Relaxed structures: Immm CsS(101) on P3m1 CuScS2(11-20)

3 cells of CsS(101) on 3 of CuScS2(11-20), with [11-1] along [1-100]; the film is strained by +2.4% and +0.2% in the plane and −1.3% along its normal. The learned potential PET-MAD placed the film on the substrate, for up to three pairs of terminations. DFT then relaxed up to 6 Å on each side of the interface, with the rest of the substrate held and the rest of the film rigid, and the same atoms of each slab alone.

The interface (30 Cs, 36 Cu, 102 S and 36 Sc atoms), relaxed in r2SCAN+rVV10:
204
Lattice="0 6.4514 0 -17.9472 0 0 0 0 56" pbc="T T F"
S -15.703 3.056 7.078
S -9.72 3.056 7.078
S -3.738 3.056 7.078
S -12.995 5.465 7.152
S -7.013 5.465 7.152
S -1.03 5.465 7.152
Sc -14.409 1.044 7.527
Sc -8.426 1.044 7.527
Sc -2.444 1.044 7.527
Cu -17.715 3.691 7.739
Cu -11.732 3.691 7.739
Cu -5.75 3.691 7.739
Sc -14.449 4.257 8.907
Sc -8.466 4.257 8.907
Sc -2.484 4.257 8.907
Cu -12.075 6.39 9.025
Cu -6.093 6.39 9.025
Cu -0.111 6.39 9.025
S -12.825 2.169 9.074
S -6.843 2.169 9.074
S -0.861 2.169 9.074
S -15.807 6.4 9.164
S -9.824 6.4 9.164
S -3.842 6.4 9.164
S -15.737 3.226 10.93
S -9.754 3.226 10.93
S -3.772 3.226 10.93
Sc -14.412 1.073 11.007
Sc -8.43 1.073 11.007
Sc -2.447 1.073 11.007
Cu -12 3.249 10.964
Cu -6.017 3.249 10.964
Cu -0.035 3.249 10.964
S -12.894 5.377 10.955
S -6.911 5.377 10.955
S -0.929 5.377 10.955
S -15.767 0 12.804
Cu -12.035 0 12.804
S -9.785 0 12.804
Cu -6.053 0 12.804
S -3.802 0 12.804
Cu -0.07 0 12.804
S -12.864 2.151 12.804
S -6.881 2.151 12.804
S -0.899 2.151 12.804
Sc -14.418 4.301 12.804
Sc -8.435 4.301 12.804
Sc -2.453 4.301 12.804
Sc -14.418 1.075 14.667
Sc -8.435 1.075 14.667
Sc -2.453 1.075 14.667
S -15.767 3.226 14.667
Cu -12.035 3.226 14.667
S -9.785 3.226 14.667
Cu -6.053 3.226 14.667
S -3.802 3.226 14.667
Cu -0.07 3.226 14.667
S -12.864 5.376 14.667
S -6.881 5.376 14.667
S -0.899 5.376 14.667
S -15.767 0 16.529
Cu -12.035 0 16.529
S -9.785 0 16.529
Cu -6.053 0 16.529
S -3.802 0 16.529
Cu -0.07 0 16.529
S -12.864 2.151 16.529
S -6.881 2.151 16.529
S -0.899 2.151 16.529
Sc -14.418 4.301 16.529
Sc -8.435 4.301 16.529
Sc -2.453 4.301 16.529
Sc -14.418 1.075 18.392
Sc -8.435 1.075 18.392
Sc -2.453 1.075 18.392
S -15.767 3.226 18.392
Cu -12.035 3.226 18.392
S -9.785 3.226 18.392
Cu -6.053 3.226 18.392
S -3.802 3.226 18.392
Cu -0.07 3.226 18.392
S -12.864 5.376 18.392
S -6.881 5.376 18.392
S -0.899 5.376 18.392
S -15.767 0 20.254
Cu -12.035 0 20.254
S -9.785 0 20.254
Cu -6.053 0 20.254
S -3.802 0 20.254
Cu -0.07 0 20.254
S -12.864 2.151 20.254
S -6.881 2.151 20.254
S -0.899 2.151 20.254
Sc -14.418 4.301 20.254
Sc -8.435 4.301 20.254
Sc -2.453 4.301 20.254
Sc -14.418 1.075 22.116
Sc -8.435 1.075 22.116
Sc -2.453 1.075 22.116
S -15.767 3.226 22.116
Cu -12.035 3.226 22.116
S -9.785 3.226 22.116
Cu -6.053 3.226 22.116
S -3.802 3.226 22.116
Cu -0.07 3.226 22.116
S -12.864 5.376 22.116
S -6.881 5.376 22.116
S -0.899 5.376 22.116
Cu -6.009 0.026 23.945
Cu -0.017 0.11 23.857
S -12.88 2.117 23.949
Sc -8.441 4.295 23.932
Sc -2.454 4.337 23.937
S -3.763 0.046 24.009
S -6.889 2.152 23.975
S -0.923 2.204 23.982
Sc -14.402 4.262 23.95
S -15.733 6.421 23.971
Cu -12.036 6.423 24.017
S -9.78 6.436 23.963
S -15.783 3.108 25.802
S -9.79 3.197 25.833
S -6.831 5.349 25.796
S -0.76 5.522 25.754
Sc -8.452 1.049 25.897
Cu -12.049 3.107 25.865
Cu -6.029 3.128 25.916
S -3.782 3.319 25.891
Cu -0.066 3.281 25.861
S -12.905 5.273 25.866
Sc -14.461 0.941 25.994
Sc -2.435 1.182 25.965
Cu -11.777 0.378 26.982
Cu -5.766 0.428 27.044
Sc -2.147 4.527 27.429
Sc -8.314 4.304 27.49
Sc -14.464 4.086 27.609
Cu -0.029 0.208 27.735
S -12.9 2.119 27.716
S -0.943 2.32 27.73
S -9.778 6.277 27.664
S -7.004 2.144 27.751
S -15.738 6.225 27.811
S -3.76 6.44 27.803
Cs -4.3 3.171 29.469
S -0.931 5.444 29.484
S -8.312 4.765 30.032
Cs -10.021 1.903 30.113
S -14.855 3.485 30.176
S -2.15 6.15 31.044
Cs -16.063 0.08 31.068
S -13.443 2.218 31.096
Cs -12.098 5.287 31.143
Cs -5.844 0.226 31.207
S -7.182 3.45 31.242
Cs -0.548 2.844 31.314
Cs -8.146 4.404 34.187
Cs -2.171 0.076 34.258
Cs -14.114 2.286 34.302
S -5.456 0.018 34.712
S -7.214 1.185 34.714
S -17.421 2.169 34.712
S -1.231 3.336 34.714
S -11.438 4.319 34.712
S -13.196 5.486 34.714
Cs -10.538 1.034 35.845
Cs -4.555 3.184 35.845
Cs -16.52 5.335 35.845
Cs -6.62 0.172 37.969
Cs -0.638 2.323 37.969
Cs -12.603 4.473 37.969
S -9.942 0.02 39.099
S -11.7 1.186 39.101
S -3.96 2.17 39.099
S -5.717 3.337 39.101
S -15.924 4.321 39.099
S -17.682 5.487 39.101
Cs -15.024 1.035 40.233
Cs -9.041 3.185 40.233
Cs -3.059 5.336 40.233
Cs -11.107 0.173 42.357
Cs -5.124 2.324 42.357
Cs -17.089 4.474 42.357
S -14.428 0.021 43.487
S -16.186 1.187 43.489
S -8.446 2.171 43.487
S -10.203 3.338 43.489
S -2.463 4.322 43.487
S -4.221 5.488 43.489
Cs -1.56 1.054 44.608
Cs -13.525 3.204 44.608
Cs -7.543 5.354 44.608
Cs -15.556 0.259 46.771
Cs -9.573 2.409 46.771
Cs -3.591 4.56 46.771
S -2.684 1.313 47.849
S -14.649 3.463 47.849
S -8.666 5.614 47.849
S -0.95 0.094 47.877
S -12.914 2.245 47.877
S -6.932 4.395 47.877
Cs -6.053 1.06 48.947
Cs -0.07 3.211 48.947
Cs -12.035 5.361 48.947

The strained slab of Immm CsS(101) alone (30 Cs and 30 S atoms), relaxed in r2SCAN+rVV10:
60
Lattice="0 6.4514 0 -17.9472 0 0 0 0 33.6" pbc="T T F"
Cs -15.568 0.038 7.05
Cs -3.605 4.338 7.044
Cs -9.587 2.189 7.057
S -2.715 1.036 8.02
S -12.941 1.977 8.036
S -14.68 3.189 8.026
S -6.958 4.13 8.034
S -8.697 5.339 8.028
S -0.976 6.277 8.029
Cs -6.045 0.877 9.14
Cs -0.065 3.026 9.14
Cs -12.029 5.178 9.142
Cs -2.081 0.098 11.305
Cs -14.048 2.249 11.31
Cs -8.064 4.399 11.31
S -7.171 1.13 12.41
S -17.378 2.114 12.409
S -1.188 3.281 12.41
S -11.396 4.264 12.409
S -13.153 5.431 12.41
S -5.413 6.415 12.409
Cs -10.495 0.979 13.542
Cs -4.512 3.129 13.542
Cs -16.477 5.28 13.542
Cs -6.577 0.117 15.666
Cs -0.595 2.268 15.666
Cs -12.56 4.418 15.666
S -11.657 1.131 16.798
S -3.917 2.115 16.796
S -5.674 3.282 16.798
S -15.882 4.266 16.796
S -17.639 5.432 16.798
S -9.899 6.416 16.796
Cs -14.981 0.98 17.93
Cs -8.998 3.13 17.93
Cs -3.016 5.281 17.93
Cs -11.064 0.118 20.054
Cs -5.081 2.269 20.054
Cs -17.046 4.419 20.054
S -16.143 1.132 21.186
S -8.403 2.116 21.184
S -10.16 3.283 21.186
S -2.42 4.267 21.184
S -4.178 5.433 21.186
S -14.385 6.417 21.184
Cs -1.518 0.999 22.305
Cs -13.482 3.149 22.305
Cs -7.5 5.3 22.305
Cs -15.513 0.204 24.468
Cs -9.53 2.354 24.468
Cs -3.548 4.505 24.468
S -2.641 1.258 25.546
S -14.606 3.408 25.546
S -8.623 5.559 25.546
S -0.907 0.039 25.574
S -12.871 2.19 25.574
S -6.889 4.34 25.574
Cs -6.01 1.005 26.644
Cs -0.028 3.156 26.644
Cs -11.992 5.306 26.644
